Relaxed crystal structures

Cu2GaSiPS3 (Pmn21), relaxed in r2SCAN:
{"group": "Pmn2_1", "cell": {"a": 7.333, "b": 6.44, "c": 6.141}, "sites": [["Cu", "4b", 0.2505, 0.1729, 0], ["Ga", "2a", 0, 0.3584, 0.4848], ["Si", "2a", 0, 0.6626, 0.9976], ["S", "2a", 0, 0.349, 0.8676], ["P", "2a", 0, 0.6869, 0.3535], ["S", "4b", 0.238, 0.8343, 0.8719]]}

Ca2Y2SiS3 (Pmmn), relaxed in r2SCAN:
{"group": "Pmmn", "origin": 2, "cell": {"a": 6.965, "b": 7.937, "c": 6.928}, "sites": [["Ca", "4f", 0.5003, 0.25, 0.4995], ["Y", "4c", 0, 0, 0], ["Si", "2a", 0.25, 0.25, 0.1553], ["S", "2b", 0.25, 0.75, 0.1572], ["S", "4e", 0.25, 0.5027, 0.6737]]}

Cu2ZnSiS4 (Pmn21), relaxed in PBEsol:
{"group": "Pmn2_1", "cell": {"a": 7.271, "b": 6.354, "c": 6.074}, "sites": [["Cu", "4b", 0.248, 0.1724, 0], ["Zn", "2a", 0, 0.3475, 0.4909], ["Si", "2a", 0, 0.6703, 0.9898], ["S", "2a", 0, 0.3515, 0.8742], ["S", "2a", 0, 0.6818, 0.3439], ["S", "4b", 0.2386, 0.8364, 0.8698]]}
